Relaxed structures: Fm-3m Ni(100) on I4mm BaSrTi2O6(110) [perovskite (100)]

5 cells of Ni(100) on 1 of BaSrTi2O6(110), with [031] along [1-11]; the film is strained by +2.2% and +1.7% in the plane and −2.1% along its normal. The learned potential PET-MAD placed the film on the substrate, for up to three pairs of terminations. DFT then relaxed up to 6 Å on each side of the interface, with the rest of the substrate held and the rest of the film rigid, and the same atoms of each slab alone.

The interface (Ba5Ni35O30Sr5Ti10), relaxed in r2SCAN+rVV10:
85
Lattice="5.5915 0 0 -0.0288 5.5914 0 0 0 43.2" pbc="T T F"
O 2.719 0.034 6.673
Ba 2.768 2.816 6.663
O 5.54 2.867 6.673
Sr 0 0.008 6.948
Ti 2.793 0.007 8.57
O 4.146 1.434 8.582
O 1.347 1.451 8.598
Ti -0.013 2.805 8.57
O 1.335 4.23 8.614
O 4.117 4.235 8.595
Ba 5.572 0.024 10.627
O 2.752 0.059 10.6
Sr 2.778 2.807 10.623
O 5.513 2.838 10.601
O 1.331 1.457 12.556
O 4.134 1.45 12.552
Ti -0.013 2.795 12.556
O 1.324 4.246 12.562
O 4.112 4.253 12.556
Ti 2.768 5.59 12.556
O 2.739 0.049 14.528
Sr 5.584 0.007 14.528
Ba 2.758 2.819 14.528
O 5.528 2.852 14.528
O 1.331 1.457 16.5
O 4.134 1.45 16.505
Ti -0.013 2.795 16.5
O 1.324 4.246 16.495
O 4.112 4.253 16.5
Ti 2.768 5.59 16.5
Ba 5.568 0.024 18.472
O 2.747 0.056 18.472
Sr 2.774 2.803 18.472
O 5.521 2.845 18.472
O 4.155 1.447 20.441
O 1.348 1.485 20.437
Ti 5.567 2.779 20.442
O 4.097 4.247 20.435
Ti 2.756 5.573 20.423
O 1.314 4.274 20.453
Sr 5.567 0.015 22.402
O 2.755 0.051 22.405
Ba 2.746 2.829 22.41
O 5.53 2.857 22.427
Ti 2.764 0.04 24.328
O 1.13 1.218 24.369
O 3.933 1.642 24.439
Ti 5.543 2.826 24.41
O 1.542 4.057 24.431
O 4.343 4.484 24.38
Ni 1.065 0.762 26.266
Ni 3.429 1.745 26.299
Ni 2.041 3.969 26.296
Ni 4.416 4.953 26.272
Ni 5.532 2.86 26.734
Ni 2.751 0.063 28.003
Ni 4.968 1.095 28.077
Ni 1.704 2.276 28.08
Ni 3.769 3.442 28.08
Ni 0.508 4.625 28.078
Ni 5.533 2.86 29.725
Ni 1.08 0.629 29.765
Ni 3.308 1.732 29.761
Ni 2.166 3.988 29.762
Ni 4.394 5.092 29.764
Ni 2.752 0.065 31.444
Ni 4.982 1.183 31.444
Ni 1.622 2.301 31.444
Ni 3.852 3.419 31.444
Ni 0.492 4.538 31.444
Ni 1.071 0.624 33.142
Ni 3.302 1.742 33.142
Ni 5.533 2.86 33.142
Ni 2.172 3.979 33.142
Ni 4.403 5.097 33.142
Ni 2.752 0.065 34.839
Ni 4.982 1.183 34.839
Ni 1.622 2.301 34.839
Ni 3.852 3.419 34.839
Ni 0.492 4.538 34.839
Ni 1.071 0.624 36.537
Ni 3.302 1.742 36.537
Ni 5.533 2.86 36.537
Ni 2.172 3.979 36.537
Ni 4.403 5.097 36.537

The strained slab of Fm-3m Ni(100) alone (Ni35), relaxed in r2SCAN+rVV10:
35
Lattice="5.5915 0 0 -0.0288 5.5914 0 0 0 24" pbc="T T F"
Ni 1.073 0.625 6.971
Ni 3.304 1.744 6.971
Ni 5.535 2.862 6.971
Ni 2.174 3.98 6.971
Ni 4.405 5.098 6.971
Ni 2.753 0.066 8.595
Ni 4.984 1.184 8.595
Ni 1.624 2.303 8.595
Ni 3.854 3.421 8.595
Ni 0.494 4.539 8.595
Ni 1.073 0.625 10.308
Ni 3.304 1.744 10.308
Ni 5.535 2.862 10.308
Ni 2.174 3.98 10.308
Ni 4.405 5.098 10.308
Ni 2.753 0.066 12
Ni 4.984 1.184 12
Ni 1.624 2.303 12
Ni 3.854 3.421 12
Ni 0.494 4.539 12
Ni 1.073 0.625 13.697
Ni 3.304 1.744 13.697
Ni 5.535 2.862 13.697
Ni 2.174 3.98 13.697
Ni 4.405 5.098 13.697
Ni 2.753 0.066 15.395
Ni 4.984 1.184 15.395
Ni 1.624 2.303 15.395
Ni 3.854 3.421 15.395
Ni 0.494 4.539 15.395
Ni 1.073 0.625 17.092
Ni 3.304 1.744 17.092
Ni 5.535 2.862 17.092
Ni 2.174 3.98 17.092
Ni 4.405 5.098 17.092

The interface (Ba5Ni35O30Sr5Ti10), relaxed in r2SCAN+rVV10:
85
Lattice="5.5915 0 0 -0.0288 5.5914 0 0 0 44.8" pbc="T T F"
O 4.052 1.434 7.06
O 1.283 1.476 7.066
O 1.266 4.208 7.054
O 4.03 4.243 7.072
Ti 2.86 0.03 7.173
Ti 0.057 2.826 7.17
Sr 2.8 2.828 8.894
O 2.732 0.042 9.031
Ba 5.584 0.033 8.973
O 5.501 2.837 9.03
Ti 2.846 0.019 11.024
O 1.296 1.448 11.014
O 4.104 1.436 10.997
Ti 0.034 2.813 11.023
O 1.292 4.233 11.012
O 4.089 4.256 11.003
O 2.739 0.049 12.969
Sr 5.584 0.007 12.969
Ba 2.758 2.819 12.969
O 5.528 2.852 12.969
O 1.331 1.457 14.941
O 4.134 1.45 14.946
Ti -0.013 2.795 14.941
O 1.324 4.246 14.935
O 4.112 4.253 14.941
Ti 2.768 5.59 14.941
Ba 5.568 0.024 16.912
O 2.747 0.056 16.912
Sr 2.774 2.803 16.912
O 5.521 2.845 16.912
O 1.331 1.457 18.884
O 4.134 1.45 18.879
Ti -0.013 2.795 18.884
O 1.324 4.246 18.889
O 4.112 4.253 18.884
Ti 2.768 5.59 18.884
O 2.796 0.037 20.842
Sr 5.569 0.005 20.819
Ba 2.769 2.819 20.817
O 5.531 2.862 20.842
O 1.354 1.424 22.716
Ti 2.745 0.002 22.833
O 4.174 1.447 22.834
Ti -0.01 2.784 22.839
O 1.354 4.243 22.767
O 4.134 4.222 22.868
Sr 2.772 2.786 24.518
Ba 5.52 0.012 24.68
O 2.647 0.13 24.772
O 0.209 2.782 24.781
Ni 2.363 0.187 26.748
Ni 0.673 2.759 26.768
Ni 4.296 1.487 27.286
Ni 3.236 3.658 27.276
Ni 5.35 4.871 27.334
Ni 0.469 0.968 28.74
Ni 2.554 2.002 28.738
Ni 1.509 4.271 28.746
Ni 4.913 3.142 28.848
Ni 3.661 5.407 28.839
Ni 2.067 0.361 30.502
Ni 4.314 1.48 30.473
Ni 0.97 2.6 30.503
Ni 3.173 3.706 30.481
Ni 5.426 4.848 30.475
Ni 0.403 0.921 32.173
Ni 2.634 2.04 32.173
Ni 4.865 3.158 32.173
Ni 1.504 4.276 32.173
Ni 3.735 5.395 32.173
Ni 2.084 0.362 33.87
Ni 4.315 1.481 33.87
Ni 0.954 2.599 33.87
Ni 3.185 3.717 33.87
Ni 5.416 4.835 33.87
Ni 0.403 0.921 35.568
Ni 2.634 2.04 35.568
Ni 4.865 3.158 35.568
Ni 1.504 4.276 35.568
Ni 3.735 5.395 35.568
Ni 2.084 0.362 37.265
Ni 4.315 1.481 37.265
Ni 0.954 2.599 37.265
Ni 3.185 3.717 37.265
Ni 5.416 4.835 37.265
